Relaxed structures: Ibam SiS2(010) on P63/mmc MoSe2(0001)

3 cells of SiS2(010) on 10 of MoSe2(0001), with [100] along [1-100]; the film is strained by +2.8% and −0.1% in the plane and −2.1% along its normal. The learned potential PET-MAD placed the film on the substrate, for up to three pairs of terminations. DFT then relaxed up to 6 Å on each side of the interface, with the rest of the substrate held and the rest of the film rigid, and the same atoms of each slab alone.

The interface (40 Mo, 48 S, 80 Se and 24 Si atoms), relaxed in r2SCAN+rVV10:
192
Lattice="0 5.733 0 -16.5498 0 0 0 0 56" pbc="T T F"
Se -14.89 0.955 6.617
Se -11.58 0.955 6.617
Se -8.27 0.955 6.617
Se -4.96 0.955 6.617
Se -1.65 0.955 6.617
Se -16.545 3.822 6.617
Se -13.235 3.822 6.617
Se -9.925 3.822 6.617
Se -6.615 3.822 6.617
Se -3.305 3.822 6.617
Mo -16.547 1.91 8.271
Mo -13.237 1.91 8.271
Mo -9.927 1.91 8.271
Mo -6.617 1.91 8.271
Mo -3.307 1.91 8.271
Mo -14.892 4.777 8.271
Mo -11.582 4.777 8.271
Mo -8.272 4.777 8.271
Mo -4.962 4.777 8.271
Mo -1.652 4.777 8.271
Se -14.892 0.954 9.92
Se -11.582 0.954 9.92
Se -8.273 0.954 9.92
Se -4.963 0.954 9.92
Se -1.653 0.954 9.92
Se -16.547 3.821 9.92
Se -13.237 3.821 9.92
Se -9.928 3.821 9.92
Se -6.617 3.821 9.92
Se -3.308 3.821 9.92
Se -13.24 1.911 13.205
Se -9.93 1.911 13.205
Se -6.62 1.911 13.205
Se -3.31 1.911 13.205
Se 0 1.911 13.205
Se -14.895 4.777 13.205
Se -11.585 4.777 13.205
Se -8.275 4.777 13.205
Se -4.965 4.777 13.205
Se -1.655 4.777 13.205
Mo -14.895 0.956 14.864
Mo -11.585 0.956 14.864
Mo -8.275 0.956 14.864
Mo -4.965 0.956 14.864
Mo -1.655 0.956 14.864
Mo -13.24 3.822 14.864
Mo -9.93 3.822 14.864
Mo -6.62 3.822 14.864
Mo -3.31 3.822 14.864
Mo 0 3.822 14.864
Se -13.24 1.911 16.524
Se -9.93 1.911 16.524
Se -6.62 1.911 16.524
Se -3.31 1.911 16.524
Se 0 1.911 16.524
Se -14.895 4.777 16.524
Se -11.585 4.777 16.524
Se -8.275 4.777 16.524
Se -4.965 4.777 16.524
Se -1.655 4.777 16.524
Se -14.895 0.956 19.768
Se -11.585 0.956 19.768
Se -8.275 0.956 19.768
Se -4.965 0.956 19.768
Se -1.655 0.956 19.768
Se -13.24 3.822 19.768
Se -9.93 3.822 19.768
Se -6.62 3.822 19.768
Se -3.31 3.822 19.768
Se 0 3.822 19.768
Mo -13.24 1.911 21.427
Mo -9.93 1.911 21.427
Mo -6.62 1.911 21.427
Mo -3.31 1.911 21.427
Mo 0 1.911 21.427
Mo -14.895 4.777 21.427
Mo -11.585 4.777 21.427
Mo -8.275 4.777 21.427
Mo -4.965 4.777 21.427
Mo -1.655 4.777 21.427
Se -14.895 0.956 23.086
Se -11.585 0.956 23.086
Se -8.275 0.956 23.086
Se -4.965 0.956 23.086
Se -1.655 0.956 23.086
Se -13.24 3.822 23.086
Se -9.93 3.822 23.086
Se -6.62 3.822 23.086
Se -3.31 3.822 23.086
Se 0 3.822 23.086
Se -13.241 1.917 26.343
Se -0.006 1.919 26.346
Se -14.899 4.784 26.346
Se -11.585 4.779 26.349
Se -9.931 1.916 26.35
Se -6.621 1.919 26.356
Se -3.314 1.916 26.357
Se -8.277 4.784 26.355
Se -4.966 4.784 26.359
Se -1.663 4.782 26.354
Mo -14.897 0.965 27.999
Mo -11.589 0.958 28.004
Mo -8.279 0.963 28.011
Mo -4.968 0.961 28.016
Mo -1.656 0.96 28.01
Mo -13.243 3.827 28.004
Mo -9.932 3.825 28.011
Mo -6.622 3.831 28.013
Mo -3.313 3.825 28.018
Mo -0.003 3.829 28.006
Se -16.546 1.921 29.658
Se -13.243 1.916 29.656
Se -9.941 1.91 29.662
Se -6.627 1.925 29.665
Se -3.308 1.908 29.668
Se -14.897 4.792 29.659
Se -11.59 4.777 29.664
Se -8.279 4.787 29.671
Se -4.968 4.783 29.676
Se -1.655 4.78 29.671
S -0.879 0.734 33.039
S -11.858 0.774 32.967
S -14.656 3.045 32.974
S -9.077 3.076 33.045
S -6.343 0.697 33.11
S -3.622 3.1 33.111
Si -16.017 1.889 34.14
Si -13.256 1.907 34.109
Si -10.495 1.921 34.139
Si -7.737 1.885 34.2
Si -4.981 1.897 34.229
Si -2.225 1.913 34.199
S -14.617 0.712 35.239
S -11.892 3.096 35.242
S -9.154 0.722 35.288
S -3.585 0.729 35.337
S -6.375 3.063 35.342
S -0.814 3.078 35.291
S -11.877 0.214 37.708
S -6.361 0.214 37.708
S -0.844 0.214 37.708
S -14.635 3.585 37.708
S -9.119 3.585 37.708
S -3.602 3.585 37.708
Si -16.014 4.768 38.823
Si -13.256 4.765 38.823
Si -10.497 4.768 38.823
Si -7.739 4.765 38.823
Si -4.98 4.768 38.823
Si -2.223 4.765 38.823
S -14.634 0.215 39.938
S -9.118 0.215 39.938
S -3.601 0.215 39.938
S -11.876 3.587 39.939
S -6.359 3.587 39.939
S -0.843 3.587 39.939
S -11.877 0.719 42.355
S -6.361 0.719 42.355
S -0.844 0.719 42.355
S -14.635 3.08 42.354
S -9.119 3.08 42.354
S -3.602 3.08 42.354
Si -16.014 1.898 43.47
Si -13.255 1.902 43.47
Si -10.498 1.898 43.47
Si -7.739 1.902 43.47
Si -4.981 1.898 43.47
Si -2.222 1.902 43.47
S -14.634 0.72 44.585
S -9.117 0.72 44.585
S -3.601 0.72 44.585
S -11.876 3.082 44.585
S -6.359 3.082 44.585
S -0.843 3.082 44.585
S -11.878 0.202 47.068
S -6.362 0.202 47.068
S -0.845 0.202 47.068
S -14.637 3.6 47.067
S -9.12 3.6 47.067
S -3.604 3.6 47.067
Si -16.015 4.768 48.198
Si -13.258 4.767 48.2
Si -10.498 4.768 48.198
Si -7.742 4.767 48.2
Si -4.982 4.768 48.198
Si -2.225 4.767 48.2
S -14.637 0.19 49.343
S -9.121 0.19 49.343
S -3.604 0.19 49.343
S -11.877 3.61 49.342
S -6.361 3.61 49.342
S -0.844 3.61 49.342

The strained slab of Ibam SiS2(010) alone (48 S and 24 Si atoms), relaxed in r2SCAN+rVV10:
72
Lattice="0 5.733 0 -16.5498 0 0 0 0 30.24" pbc="T T F"
S -11.877 0.745 6.922
S -6.361 0.745 6.922
S -0.844 0.745 6.922
S -14.636 3.053 6.923
S -9.12 3.053 6.923
S -3.603 3.052 6.923
Si -16.015 1.899 8.069
Si -13.257 1.898 8.068
Si -10.499 1.899 8.069
Si -7.74 1.898 8.068
Si -4.982 1.899 8.069
Si -2.224 1.898 8.068
S -14.635 0.733 9.199
S -9.119 0.733 9.199
S -3.602 0.733 9.199
S -11.878 3.065 9.2
S -6.361 3.065 9.2
S -0.845 3.065 9.2
S -11.877 0.212 11.683
S -6.36 0.212 11.683
S -0.844 0.212 11.683
S -14.635 3.584 11.683
S -9.118 3.584 11.683
S -3.602 3.584 11.683
Si -16.013 4.767 12.798
Si -13.256 4.763 12.798
Si -10.496 4.767 12.798
Si -7.739 4.763 12.798
Si -4.98 4.767 12.798
Si -2.222 4.763 12.798
S -14.634 0.214 13.913
S -9.117 0.214 13.913
S -3.6 0.214 13.913
S -11.875 3.585 13.914
S -6.359 3.585 13.914
S -0.842 3.585 13.914
S -11.877 0.717 16.329
S -6.36 0.717 16.329
S -0.843 0.717 16.329
S -14.635 3.079 16.329
S -9.118 3.079 16.329
S -3.602 3.079 16.329
Si -16.014 1.897 17.444
Si -13.255 1.9 17.444
Si -10.497 1.897 17.444
Si -7.738 1.9 17.444
Si -4.981 1.897 17.444
Si -2.222 1.9 17.444
S -14.634 0.719 18.56
S -9.117 0.719 18.56
S -3.6 0.719 18.56
S -11.875 3.08 18.559
S -6.359 3.08 18.559
S -0.842 3.08 18.559
S -11.878 0.2 21.043
S -6.361 0.2 21.043
S -0.845 0.2 21.043
S -14.636 3.599 21.042
S -9.12 3.599 21.042
S -3.603 3.599 21.042
Si -16.015 4.766 22.173
Si -13.258 4.766 22.174
Si -10.498 4.766 22.173
Si -7.741 4.766 22.174
Si -4.981 4.766 22.173
Si -2.224 4.766 22.174
S -14.637 0.188 23.318
S -9.12 0.188 23.318
S -3.604 0.188 23.318
S -11.877 3.608 23.317
S -6.36 3.608 23.317
S -0.844 3.608 23.317
